Relaxed structures: Si0.0625Ge0.9375/Si0.875Sn0.125 on Si(001)

Each layer is strained to the substrate's lattice, and an alloy is one quasirandom cell.

A superlattice of the two layers (Ge45Si46Sn5), relaxed in r2SCAN:
96
Lattice="7.682 0 0 0 7.682 0 0 0 34.3576" pbc="T T T"
Ge 7.672 3.838 0.634
Ge 0.011 0.01 0.673
Ge 3.847 3.968 0.737
Ge 3.82 7.561 0.779
Ge 1.893 3.864 2.137
Si 1.891 7.663 2.145
Ge 5.786 3.871 2.154
Ge 5.784 7.658 2.167
Ge 1.922 1.896 3.553
Ge 5.755 1.926 3.585
Ge 1.876 5.79 3.603
Ge 5.8 5.761 3.646
Ge 0.005 1.919 5.036
Ge 3.832 1.919 5.041
Ge 3.83 5.764 5.039
Ge 0.008 5.765 5.123
Ge 0.001 0.026 6.539
Ge 3.838 0 6.506
Ge 0.005 3.816 6.535
Ge 3.834 3.842 6.504
Ge 1.93 0.011 7.983
Ge 5.751 0.011 7.98
Ge 1.929 3.829 7.984
Ge 5.752 3.83 7.982
Ge 1.921 5.761 9.426
Ge 5.761 5.765 9.432
Ge 1.952 1.92 9.458
Ge 5.73 1.916 9.464
Ge 0.005 1.915 10.891
Si 3.836 1.914 10.889
Ge 0.005 5.765 10.891
Ge 3.837 5.764 10.891
Ge 3.811 0.031 12.332
Ge 0.003 3.838 12.344
Ge 3.84 3.805 12.312
Ge 0.033 0 12.364
Si 1.933 0.007 13.789
Ge 5.753 0.01 13.773
Ge 1.932 3.828 13.793
Ge 5.752 3.826 13.784
Ge 1.921 1.887 15.242
Ge 1.946 5.787 15.208
Ge 5.739 5.766 15.209
Ge 5.766 1.91 15.253
Ge 7.677 5.767 16.63
Ge 0.001 1.905 16.723
Ge 3.845 1.905 16.716
Ge 3.85 5.767 16.71
Si 3.858 3.838 18.105
Si 7.672 3.88 18.06
Si 7.68 7.631 18.094
Si 3.852 7.675 18.139
Si 1.905 3.872 19.397
Si 5.786 3.857 19.474
Si 1.906 7.638 19.461
Si 5.786 7.652 19.491
Si 1.803 1.945 20.691
Si 5.886 1.917 20.804
Si 1.937 5.718 20.848
Si 5.755 5.75 20.901
Si 0.062 1.942 22.222
Sn 3.79 1.938 22.223
Si 0.031 5.73 22.215
Si 3.818 5.718 22.285
Si 0.146 7.664 23.522
Si 0.039 3.853 23.637
Si 3.687 7.572 23.676
Si 3.826 3.92 23.792
Sn 5.802 0.064 25.006
Si 5.816 3.797 25.019
Si 1.885 3.877 25.127
Si 1.865 7.634 25.117
Si 1.81 1.917 26.425
Si 5.894 2.049 26.523
Si 1.892 5.756 26.575
Sn 5.757 5.662 26.7
Sn 3.825 1.947 27.968
Si 0.038 1.954 27.967
Si 3.678 5.747 28.114
Si 0.14 5.752 28.091
Si 0.026 0.014 29.363
Si 0.055 3.847 29.413
Si 3.811 7.606 29.504
Si 3.786 3.928 29.553
Si 1.874 0 30.825
Si 5.802 3.887 30.785
Si 5.802 7.645 30.765
Si 1.875 3.852 30.885
Si 5.871 1.917 32.073
Si 1.805 1.91 32.162
Si 1.887 5.781 32.239
Si 5.79 5.776 32.219
Sn 3.861 1.911 33.6
Si 7.658 1.912 33.578
Si 3.84 5.78 33.578
Si 7.676 5.777 33.617
